Relaxed structures: amorphous B80Si15N5 at 1.943 g/cm³

A learned potential made each cell by melting and quenching, and DFT then relaxed it at 0 K.

A cell of the glass, at a fixed density (B79N5Si15), relaxed in r2SCAN+rVV10:
99
Lattice="10.4761 0 0 0 10.4761 0 0 0 10.4761" pbc="T T T"
B 1.161 0.021 0.202
B 3.006 2.208 0.277
B 7.281 6.197 0.274
B 7.824 3.203 0.446
N 4.325 1.563 0.487
B 9.978 10.29 0.459
B 9.47 3.973 0.613
Si 2.369 8.954 0.749
B 3.154 3.893 0.841
B 2.381 5.553 0.794
B 8.169 1.474 0.95
Si 9.089 8.652 1.206
B 0.263 2.815 1.293
B 1.712 7.174 1.253
B 6.063 10.154 1.423
B 0.568 0.999 1.506
B 6.845 4.063 1.518
B 4.578 0.757 1.673
B 1.963 2.71 1.665
B 8.454 4.309 1.849
B 3.977 9.594 1.801
B 3.986 5.044 1.865
B 7.509 5.721 1.886
B 9.607 1.684 2.03
B 7.319 9.164 2.096
B 5.454 4.445 2.242
B 2.364 4.468 2.218
B 0.405 7.533 2.215
B 7.52 0.484 2.305
B 2.818 6.145 2.28
B 9.658 3.411 2.596
B 1.893 1.266 2.715
B 5.478 9.103 2.693
B 1.077 3.615 2.795
B 3.332 0.412 2.87
B 5.926 0.547 2.937
B 9.506 7.778 3.117
B 0.221 0.785 3.173
B 4.594 1.511 3.323
Si 2.353 7.789 3.308
B 3.815 9.242 3.5
Si 7.844 6.674 3.637
B 8.104 9.772 3.561
B 6.823 8.447 3.728
B 9.709 2.107 3.805
B 1.032 2.18 4.001
Si 5.298 3.307 3.968
B 0.443 7.603 4.038
B 7.308 0.781 4.069
B 0.076 3.602 4.113
Si 10.094 9.621 4.212
B 5.443 9.595 4.277
B 3.921 0.316 4.539
B 5.628 0.904 4.662
B 8.472 1.845 4.88
B 7.102 9.604 4.973
B 6.722 2.197 5.104
B 10.126 4.703 5.329
B 10.419 6.533 5.343
Si 2.387 1.46 5.418
B 8.666 5.84 5.377
Si 3.519 3.565 5.612
N 2.434 4.905 6.224
B 9.935 10.247 6.19
B 9.408 1.466 6.335
B 7.898 2.718 6.281
B 1.003 5.332 6.348
B 8.693 4.319 6.419
B 9.087 7.195 6.494
Si 8.248 9.071 6.545
B 0.711 1.012 6.582
B 10.364 4.094 7.004
B 0.194 6.749 7.001
B 8.099 5.83 7.14
B 3.218 4.424 7.303
B 0.017 2.433 7.35
B 0.084 10.28 7.722
B 9.17 4.779 8.107
B 0.363 5.491 8.06
Si 8.389 2.015 8.188
B 9.44 6.54 8.176
B 1.034 1.293 8.266
Si 6.723 6.559 8.421
Si 7.124 8.942 8.634
N 3.071 4.406 8.72
B 10.269 2.235 9.087
B 10.423 0.18 9.342
B 9.006 3.659 9.431
N 5.289 3.242 9.515
Si 1.536 4.902 9.532
B 1.872 1.33 9.73
B 3.92 3.761 9.653
N 6.406 5.525 9.799
Si 8.65 7.479 9.789
B 8.88 0.807 9.865
B 6.334 4.088 10.037
Si 6.742 0.372 10.121
B 5.377 1.9 10.078
B 0.227 3.476 10.161

A cell of the glass, at a fixed density (B81N5Si15), relaxed in r2SCAN+rVV10:
101
Lattice="10.5319 0 0 0 10.5319 0 0 0 10.5319" pbc="T T T"
B 9.798 9.944 0.041
Si 3.052 0.902 0.095
B 2.106 2.643 0.11
B 9.928 1.171 0.169
B 8.886 4.064 0.422
B 8.917 7.238 0.591
B 0.68 9.048 0.85
B 0.094 7.4 1.131
B 10.278 4.367 1.342
B 0.923 1.94 1.361
B 1.599 3.775 1.415
B 9.433 8.749 1.373
B 9.472 2.543 1.52
Si 8.44 5.589 1.632
B 3.243 0.29 1.938
B 1.754 9.689 2.15
B 0.287 3.283 2.45
B 1.659 0.894 2.501
Si 2.649 5.175 2.526
Si 1.154 6.956 2.77
B 3.478 9.428 2.865
B 4.573 0.336 3.015
Si 8.764 8.66 3.406
B 3.202 1.182 3.472
Si 8.194 2.25 3.464
B 2.087 8.647 3.519
B 8.847 5.368 3.555
B 0.918 10.331 3.652
B 10.174 4.091 3.934
B 5.919 0.257 4.027
B 3.749 8.213 4.118
B 1.653 1.442 4.221
B 9.468 6.861 4.153
B 0.728 2.951 4.285
B 8.425 4.025 4.448
Si 3.887 6.166 4.37
B 6.997 9.311 4.352
B 9.917 10.121 4.442
B 5.279 9.187 4.466
B 0.579 6.358 4.657
B 7.384 0.476 4.85
B 4.388 0.19 4.886
B 9.065 1.129 4.995
B 0.93 4.64 4.994
B 3.158 1.424 5.228
B 9.55 2.851 5.162
B 8.354 5.767 5.212
N 5.252 5.582 5.314
B 2.164 5.912 5.338
B 1.451 0 5.419
B 2.404 8.719 5.438
B 4.2 9.038 5.677
B 10.056 7.367 5.808
B 9.425 8.992 5.787
Si 6.629 6.622 5.87
B 6.169 8.555 5.895
B 1.407 7.367 5.983
B 7.539 9.564 6.122
B 3.093 10.296 6.084
B 10.336 10.495 6.091
B 8.728 4.261 6.162
B 1.901 4.537 6.318
B 5.584 4.619 6.331
Si 3.081 3.012 6.569
B 7.619 0.727 6.681
B 7.126 4 6.853
B 9.352 5.79 6.868
Si 9.494 1.516 7.078
B 1.897 6.068 7.133
B 6.074 2.796 7.167
N 4.714 3.632 7.211
B 0.47 4.936 7.249
N 6.326 1.386 7.288
B 0.304 6.789 7.331
B 8.932 9.86 7.266
B 6.673 5.446 7.803
Si 2.905 0.516 7.95
N 2.375 2.165 7.872
B 8.233 4.605 7.931
B 8.108 6.357 8.121
Si 5.278 0.441 8.277
Si 4.838 5.065 8.521
B 0.261 3.955 8.644
B 0.03 7.708 8.765
B 10.145 2.263 8.918
B 1.467 2.674 8.922
B 9.439 9.134 8.875
Si 2.769 6.374 8.995
B 9.089 3.867 9.217
B 8.853 7.422 9.28
N 5.995 10.035 9.426
B 1.744 10.476 9.411
B 0.635 9.242 9.578
Si 1.751 4.508 9.943
B 6.981 9.449 10.012
B 1.014 1.414 10.051
B 10.256 4.898 10.076
B 10.229 6.582 10.114
B 1.067 7.667 10.182
B 9.041 2.508 10.329
B 8.419 8.787 10.4

A cell of the glass, at a fixed density (B79N5Si15), relaxed in r2SCAN+rVV10:
99
Lattice="10.4761 0 0 0 10.4761 0 0 0 10.4761" pbc="T T T"
B 4.656 7.303 0.566
B 0.507 9.805 0.822
B 0.518 2.602 0.875
B 9.182 10.272 0.886
B 0.146 0.927 1.027
B 2.541 5.979 1.246
B 3.573 1.358 1.395
B 4.786 0.074 1.488
B 1.985 8.991 1.472
B 2.466 2.686 1.556
Si 10.233 4.062 1.875
B 5.298 1.74 1.983
B 4.263 6.553 1.953
B 1.339 5.185 2.116
B 2.797 4.235 2.238
B 2.602 7.506 2.232
B 3.098 10.262 2.172
B 0.869 1.703 2.417
Si 7.999 0.09 2.475
B 1.141 10.266 2.522
B 5.565 3.23 2.641
B 2.525 1.309 2.744
B 5.946 0.289 2.792
B 4.686 4.741 2.843
B 4.502 9.616 3.069
B 1.326 6.466 3.181
B 4.156 7.869 3.212
B 9.165 3.603 3.463
B 5.242 6.409 3.483
B 10.351 2.293 3.65
B 5.667 1.847 3.722
B 8.653 1.873 3.704
B 1.736 4.686 3.665
B 3.298 0.187 3.925
B 3.379 4.198 3.912
B 2.535 7.427 3.949
Si 9.848 6.78 3.999
Si 7.271 6.327 4.127
B 7.137 2.847 4.175
B 0.703 9.81 4.21
B 0.418 3.795 4.289
B 5.027 0.321 4.414
B 8.647 0.341 4.406
Si 3.532 2.199 4.452
B 7.883 4.411 4.488
B 4.533 5.247 4.633
B 9.602 4.855 4.73
B 4.026 6.905 4.706
B 2.701 5.712 4.792
B 1.689 8.51 4.878
B 7.691 1.555 5.114
B 10.423 8.36 5.087
B 2.204 10.158 5.103
B 0.586 2.317 5.261
B 0.715 0.591 5.516
B 9.807 9.952 5.502
B 7.955 0.082 5.874
B 2.18 1.919 5.89
B 10.374 3.92 6.039
B 7.269 3.61 6.101
B 8.671 4.708 6.153
Si 5.447 9.776 6.205
Si 5.626 4.875 6.377
B 1.069 7.851 6.368
Si 4.1 7.857 6.426
B 2.464 9.018 6.388
Si 7.583 6.491 6.532
Si 1.807 5.997 6.655
B 0.996 2.867 6.772
B 10.035 8.669 6.811
B 1.847 0.177 6.869
B 7.327 9.379 6.918
B 0.108 10.381 7.106
Si 7.678 1.869 7.269
B 0.81 4.41 7.417
B 8.462 8.211 7.409
B 2.228 1.824 7.55
N 3.479 6.511 7.676
B 1.251 9.026 7.661
B 4.136 5.084 7.779
Si 6.144 0.189 8.213
B 1.136 2.922 8.413
Si 9.57 0.957 8.485
B 7.875 9.364 8.555
N 3.498 4.2 8.702
B 2.966 2.768 8.814
N 1.764 8.49 8.983
Si 2.952 7.284 9.183
B 2.512 4.66 9.702
B 0.417 1.872 9.795
B 8.624 10.024 9.814
B 2.926 0.272 9.977
N 4.429 8.056 9.954
Si 4.72 9.88 10.024
B 1.224 0.439 10.127
B 1.687 3.185 10.093
N 2.525 5.99 10.235
B 1.772 9.345 10.19
B 2.87 1.878 10.355

A cell of the glass, at a fixed density (B81N5Si15), relaxed in r2SCAN+rVV10:
101
Lattice="10.5319 0 0 0 10.5319 0 0 0 10.5319" pbc="T T T"
Si 4.745 4.313 0.042
B 5.3 9.69 0.111
B 1.219 8.905 0.394
B 9.165 7.423 0.489
B 2.751 7.939 0.504
B 7.12 9.802 0.509
B 5.829 0.655 0.564
B 4.078 8.844 0.644
B 0.199 0.124 0.983
B 2.641 2.478 1.122
B 1.797 4.434 1.157
B 10.435 8.109 1.285
B 0.522 3.198 1.556
Si 9.383 5.71 1.584
B 3.43 3.981 1.7
B 1.228 1.377 1.799
N 7.592 9.555 1.842
B 1.461 8.235 1.904
Si 4.473 10.426 1.951
Si 9.305 9.646 2.143
B 0.645 4.929 2.398
Si 3.101 7.078 2.379
B 2.947 1.227 2.461
B 2.372 5.199 2.567
B 3.963 2.669 2.717
B 0.488 2.319 3.031
N 8.138 5.685 3.015
Si 6.346 9.401 3.059
B 7.171 6.627 3.218
N 6.205 7.587 3.431
B 1.819 8.4 3.538
B 1.582 1.164 3.582
B 0.01 3.812 3.624
B 3.138 3.954 3.575
B 4.734 7.121 3.72
B 5.338 2.502 3.842
N 9.495 9.942 3.855
B 1.543 4.74 4.043
B 3.09 2.085 4.074
B 3.461 8.361 4.147
Si 8.525 4.185 4.195
B 7.02 2.744 4.342
Si 0.728 9.977 4.335
N 6.963 10.388 4.355
B 1.32 2.844 4.486
Si 4.375 5.166 4.525
B 6.274 1.14 4.603
B 8.417 10.435 4.715
B 5.897 3.928 4.974
B 2.012 7.551 5.042
B 4.496 1.505 5.089
B 2.174 5.842 5.246
B 3.727 6.991 5.246
Si 3.987 10.095 5.263
B 7.642 1.964 5.822
B 7.333 3.764 5.792
B 8.719 0.735 6.212
B 1.105 6.716 6.326
B 0.889 9.775 6.314
Si 0.894 2.613 6.454
B 5.036 1.848 6.8
B 1.674 8.325 6.821
B 2.269 5.511 6.942
Si 4.15 7.706 7.092
B 9.94 10.3 7.142
B 1.082 0.719 7.225
B 6.709 1.274 7.162
B 9.826 1.638 7.195
B 4.1 9.688 7.192
B 6.434 3.016 7.288
B 2.329 9.974 7.356
B 1.428 4.158 7.596
B 0.636 5.791 7.63
B 4.606 3.256 7.711
B 5.227 0.309 7.766
B 3.31 4.445 7.857
B 1.971 7.068 7.983
B 3.497 6.217 8.176
B 10.504 0.597 8.602
B 7.219 2.167 8.64
B 6.865 0.42 8.652
B 1.711 0.39 8.83
B 4.493 1.821 8.766
B 9.565 9.555 8.85
B 5.76 3.18 9.094
B 2.145 3.889 9.107
B 0.54 4.771 9.071
Si 9.123 2.138 9.176
B 0.83 6.584 9.288
B 5.201 0.36 9.431
B 3.375 5.171 9.492
B 8.002 9.974 9.542
Si 2.673 1.99 9.651
B 2.563 6.727 9.748
B 6.173 1.682 9.871
B 10.491 8.027 9.918
B 8.655 8.458 9.878
B 0.609 10.069 9.88
B 9.559 0.336 10.122
B 1.761 5.235 10.209
Si 9.902 3.847 10.502

A cell of the glass, at a fixed density (B79N5Si15), relaxed in r2SCAN+rVV10:
99
Lattice="10.4761 0 0 0 10.4761 0 0 0 10.4761" pbc="T T T"
B 9.884 4.519 0.034
B 2.279 9.893 0.169
B 1.289 2.281 0.302
B 10.4 6.335 0.297
B 8.732 5.879 0.384
B 2.06 8.203 0.403
B 5.921 2.073 0.58
B 3.687 5.547 0.569
B 10.358 1.356 0.655
B 4.088 1.761 0.7
B 5.213 0.368 0.942
B 1.432 0.684 0.913
B 8.845 1.974 0.964
B 10.31 3.152 0.963
B 5.645 7.384 1.048
B 5.847 9.156 1.039
B 1.173 6.947 1.219
B 2.163 5.092 1.322
B 7.313 2.594 1.407
B 2.542 2.043 1.582
B 1.516 3.477 1.649
Si 7.549 6.513 2.035
Si 7.512 9.03 2.29
B 3.45 5.424 2.439
Si 2.44 8.226 2.4
B 4.775 8.295 2.378
B 5.449 9.9 2.523
B 5.36 6.761 2.649
Si 8.875 0.517 2.744
B 0.147 3.342 2.711
B 1.798 6.207 2.679
Si 0.802 0.543 2.779
B 7.379 3.359 2.905
B 1.589 2.486 3.21
B 4.899 5.242 3.175
N 1.31 9.338 3.379
B 9.09 3.664 3.524
B 7.757 5.009 3.544
B 8.222 2.075 3.892
B 6.123 4.254 3.931
Si 5.259 0.721 4.06
B 6.452 2.412 4.09
Si 0.527 5.179 4.168
B 0.365 8.816 4.224
B 8.937 4.859 4.814
N 9.869 8.361 4.987
Si 1.716 3.339 5.12
B 7.125 5.09 5.256
Si 9.31 2.98 5.477
B 7.481 2.14 5.561
B 6.17 3.363 5.583
B 8.948 7.842 5.775
B 4.467 0.613 5.868
N 0.337 2.809 6.234
B 7.728 3.784 6.338
Si 6.299 0.881 6.607
B 4.908 2.431 6.583
B 7.035 6.216 6.581
N 8.002 7.425 6.678
Si 3.208 3.419 6.999
B 3.934 9.957 7.136
B 3.68 8.267 7.322
B 3.824 6.622 7.484
B 0.517 3.243 7.629
B 1.984 9.131 7.62
N 6.403 5.731 7.812
B 3.488 5.1 8.125
B 1.264 7.656 8.17
B 1.307 0.03 8.276
B 5.14 1.992 8.315
Si 7.356 4.246 8.259
Si 8.111 8.271 8.324
B 4.827 9.077 8.379
B 5.115 5.949 8.49
B 6.569 9.578 8.485
B 4.464 0.366 8.694
B 6.308 0.767 8.742
B 10.339 4.443 8.721
B 2.529 6.633 8.654
Si 1.774 1.966 8.76
B 0.016 6.332 8.784
Si 9.842 10.09 8.819
B 4.229 7.498 8.912
B 10.276 8.024 8.96
B 6.511 2.497 9.283
B 8.793 5.099 9.258
B 3.7 1.76 9.378
B 1.206 9.043 9.369
B 9.019 6.905 9.535
B 4.39 4.693 9.696
B 0.893 5.208 9.784
B 2.577 5.309 9.815
B 5.53 9.998 9.821
B 4.875 3.008 9.882
B 3.144 7.022 10.243
B 3.765 0.228 10.298
B 8.962 0.659 10.326
B 4.884 6.523 10.282
B 7.498 1.603 10.433

A cell of the glass, at a fixed density (B81N5Si15), relaxed in r2SCAN+rVV10:
101
Lattice="10.5319 0 0 0 10.5319 0 0 0 10.5319" pbc="T T T"
N 5.625 9.521 0.06
B 8.329 0.242 0.16
B 8.592 3.119 0.369
B 7.575 1.697 0.731
B 9.364 1.603 0.815
Si 6.953 9.823 1.195
Si 8.802 4.939 1.408
Si 0.889 3.236 2.019
B 10.375 1.462 2.161
Si 6.564 5.573 2.204
B 6.845 1.68 2.283
Si 5.853 3.324 2.863
B 6.757 9.319 3.055
N 2.375 8.63 3.181
B 1.114 1.598 3.286
B 2.346 9.938 3.29
B 7.025 0.444 3.485
B 8.18 1.719 3.511
B 9.786 0.767 3.595
Si 9.982 4.619 3.63
N 2.231 0.702 3.73
B 9.599 8.075 3.992
B 9.808 9.63 3.979
B 0.8 3.057 4.105
B 6.158 6.539 4.08
B 8.019 8.301 4.234
B 6.302 8.229 4.253
B 1.851 8.188 4.427
B 8.422 3.275 4.51
B 5.29 3.511 4.726
Si 0.348 6.707 4.72
B 7.162 9.734 4.83
B 9.003 1.639 4.988
B 7.205 1.003 5.098
B 5.796 5.249 5.178
B 9.954 0.188 5.306
B 2.44 0.527 5.261
B 6.995 3.807 5.343
B 9.943 3.219 5.403
B 6.198 2.259 5.538
B 8.882 9.25 5.528
B 1.142 3.204 5.799
B 4.233 4.423 5.848
B 2.046 9.305 5.821
B 5.801 9.078 5.907
B 2.559 4.19 6.038
B 0.904 0.127 6.106
Si 4.028 9.965 6.055
B 8.415 0.417 6.188
B 4.767 2.672 6.319
B 1.837 1.622 6.51
B 3.615 1.385 6.644
B 6.738 4.88 6.682
B 10.245 6.729 6.673
B 5.226 5.613 6.775
B 8.984 8.133 6.9
B 6.55 3.056 6.998
B 10.337 3.671 7.023
B 1.594 3.494 7.346
Si 8.247 6.05 7.3
B 1.146 9.44 7.386
B 5.095 4.054 7.463
B 6.211 8.707 7.49
B 2.825 8.988 7.455
B 10.138 5.278 7.685
N 3.206 7.563 7.721
B 0.987 0.647 7.79
B 8.549 0.965 7.801
B 2.86 4.625 7.781
B 0.005 8.164 7.797
B 2.399 6.401 7.852
Si 4.896 7.238 7.851
B 3.808 0.107 8.036
B 7.629 7.921 8.011
B 2.564 1.451 8.118
B 9.417 2.568 8.069
B 0.753 6.577 8.088
B 7.602 2.427 8.198
B 10.114 1.061 8.603
B 2.198 10.208 8.646
B 9.035 8.599 8.689
B 4.052 3.793 8.835
Si 5.693 10.264 8.791
B 2.471 3.178 8.869
B 8.972 5.225 9.041
B 8.885 10.304 9.12
B 7.292 0.938 9.22
B 8.535 3.572 9.234
B 0.13 5.592 9.419
B 8.01 6.838 9.361
B 10.523 7.525 9.541
N 4.944 7.096 9.741
B 9.996 2.497 9.842
B 7.163 2.718 9.898
Si 5.651 3.97 9.887
Si 0.866 9.421 9.963
Si 1.014 3.799 10.12
B 10.059 0.421 10.29
B 5.159 8.307 10.27
Si 6.331 6.149 10.383
B 9.395 6.279 10.359
